Relaxed structures: BaV2O6

Films of BaV2O6 with (010) faces were cut to different thicknesses. Each has the bulk's composition, and bare surfaces. Indices refer to the conventional cell of the ordered crystal (C2/m). The in-plane lattice was held at the bulk's, and all atoms relaxed.

BaV2O6 (C2/m), relaxed in r2SCAN:
{"group": "C2/m", "cell": {"a": 11.026, "b": 3.754, "c": 7.478, "beta": 102.52}, "sites": [["Ba", "2a", 0, 0, 0], ["O", "4i", 0.0983, 0, 0.7062], ["O", "4i", 0.1564, 0.5, 0.1493], ["O", "4i", 0.2486, 0, 0.4016], ["V", "4i", 0.2341, 0, 0.6564]]}

The (010) surface of BaV2O6 (C2/m), 3.7 Å film, relaxed in PBEsol:
18
Lattice="7.4533 -0.0009 0 -2.0381 11.5702 0 0 0 14.8653" pbc="T T F"
O 1.107 1.891 6.279
O 4.308 9.678 6.279
O 3.764 3.153 6.359
O 1.651 8.417 6.359
V 2.033 3.114 6.902
O 1.193 4.534 6.902
O 4.223 7.036 6.902
V 3.382 8.456 6.902
Ba -1.019 5.785 7.382
Ba 0 0 7.483
O 5.242 1.25 7.963
V 4.401 2.671 7.963
V 1.014 8.899 7.963
O 0.174 10.319 7.963
O 2.67 2.632 8.506
O 2.745 8.938 8.506
O 5.327 3.893 8.586
O 0.088 7.677 8.586

The (010) surface of BaV2O6 (C2/m), 3.7 Å film, relaxed in r2SCAN:
18
Lattice="7.4624 -0.0091 0 -2.0533 11.6496 0 0 0 14.8653" pbc="T T F"
O 1.054 1.993 6.299
O 4.355 9.648 6.299
O 3.756 3.168 6.353
O 1.654 8.472 6.353
V 2.029 3.172 6.922
O 1.247 4.621 6.95
O 4.162 7.019 6.95
V 3.38 8.468 6.922
Ba -1.027 5.825 7.389
Ba 0 0 7.477
O 5.189 1.195 7.915
V 4.407 2.643 7.943
V 1.002 8.997 7.943
O 0.22 10.446 7.915
O 2.68 2.648 8.512
O 2.729 8.993 8.512
O 5.381 3.823 8.566
O 0.028 7.818 8.566

The (010) surface of BaV2O6 (C2/m), 5.6 Å film, relaxed in PBEsol:
27
Lattice="7.4533 -0.0009 0 -2.0381 11.5702 0 0 0 16.7305" pbc="T T F"
O 0.927 4.251 5.653
O 4.488 7.318 5.653
Ba -1.019 5.785 6.378
O 1.047 1.76 6.703
O 4.368 9.809 6.703
V 1.609 3.291 6.814
V 3.807 8.278 6.814
O 3.419 3.292 6.914
O 1.996 8.277 6.914
Ba 0 0 8.365
O 5.306 1.78 8.365
V 4.434 3.156 8.365
O 1.019 3.984 8.365
O 5.496 4.482 8.365
O -0.081 7.087 8.365
O 4.396 7.586 8.365
V 0.981 8.414 8.365
O 0.109 9.789 8.365
O 3.419 3.292 9.816
O 1.996 8.277 9.816
V 1.609 3.291 9.917
V 3.807 8.278 9.917
O 1.047 1.76 10.028
O 4.368 9.809 10.028
Ba -1.019 5.785 10.353
O 0.927 4.251 11.077
O 4.488 7.318 11.077

The (010) surface of BaV2O6 (C2/m), 5.6 Å film, relaxed in r2SCAN:
27
Lattice="7.4624 -0.0091 0 -2.0533 11.6496 0 0 0 16.7305" pbc="T T F"
O 0.967 4.279 5.643
O 4.442 7.361 5.643
Ba -1.027 5.825 6.335
O 1.083 1.794 6.698
O 4.326 9.847 6.698
V 1.641 3.322 6.805
V 3.768 8.318 6.805
O 3.456 3.332 6.913
O 1.953 8.308 6.913
Ba 0 0 8.365
O 5.324 1.793 8.365
V 4.472 3.179 8.365
O 1.066 4.016 8.365
O 5.543 4.491 8.365
O -0.134 7.15 8.365
O 4.343 7.625 8.365
V 0.937 8.462 8.365
O 0.085 9.847 8.365
O 3.456 3.332 9.817
O 1.953 8.308 9.817
V 1.641 3.322 9.925
V 3.768 8.318 9.925
O 1.083 1.794 10.032
O 4.326 9.847 10.032
Ba -1.027 5.825 10.396
O 0.967 4.279 11.088
O 4.442 7.361 11.088

The (010) surface of BaV2O6 (C2/m), 7.5 Å film, relaxed in PBEsol:
36
Lattice="7.4533 -0.0009 0 -2.0381 11.5702 0 0 0 18.5958" pbc="T T F"
O 1.106 4.391 6.259
O 4.309 7.178 6.259
O 1.453 1.698 6.408
O 3.962 9.871 6.408
O 3.863 3.359 6.534
O 1.552 8.21 6.534
Ba -1.019 5.785 6.575
V 2.094 3.168 6.788
V 3.321 8.401 6.788
Ba 0 0 7.777
O 5.543 1.884 8.016
O -0.127 9.685 8.016
V 4.493 3.111 8.251
V 0.922 8.458 8.251
O 2.406 3.188 8.538
O 5.386 4.502 8.542
O 0.029 7.067 8.542
O 3.009 8.381 8.538
O 1.048 1.282 10.053
O 4.028 2.596 10.058
O 1.387 8.973 10.058
O 4.367 10.287 10.053
V 1.941 2.673 10.345
V 3.474 8.896 10.345
O 0.892 3.9 10.58
O 4.523 7.669 10.58
Ba -1.019 5.785 10.819
V 4.34 2.616 11.808
V 1.075 8.953 11.808
Ba 0 0 12.021
O 2.571 2.425 12.061
O 2.844 9.144 12.061
O 4.981 4.086 12.188
O 0.434 7.483 12.188
O 5.328 1.393 12.337
O 0.087 10.177 12.337

The (010) surface of BaV2O6 (C2/m), 7.5 Å film, relaxed in r2SCAN:
36
Lattice="7.4624 -0.0091 0 -2.0533 11.6496 0 0 0 18.5958" pbc="T T F"
O 1.139 4.438 6.244
O 4.271 7.202 6.244
O 1.5 1.748 6.364
O 3.91 9.892 6.364
O 3.899 3.424 6.547
O 1.51 8.217 6.547
Ba -1.027 5.825 6.559
V 2.123 3.215 6.769
V 3.286 8.425 6.769
Ba 0 0 7.718
O 5.562 1.921 8.02
O -0.153 9.719 8.02
V 4.512 3.141 8.273
V 0.897 8.5 8.273
O 2.414 3.215 8.526
O 2.995 8.426 8.526
O 5.393 4.528 8.588
O 0.016 7.112 8.588
O 1.043 1.287 10.008
O 4.366 10.353 10.008
O 4.022 2.601 10.07
O 1.387 9.039 10.07
V 1.924 2.675 10.323
V 3.486 8.966 10.323
O 0.874 3.894 10.575
O 4.535 7.746 10.575
Ba -1.027 5.825 10.877
V 4.313 2.6 11.827
V 1.096 9.04 11.827
Ba 0 0 12.037
O 2.537 2.392 12.049
O 2.872 9.248 12.049
O 4.936 4.067 12.232
O 0.473 7.573 12.232
O 5.297 1.377 12.352
O 0.112 10.263 12.352
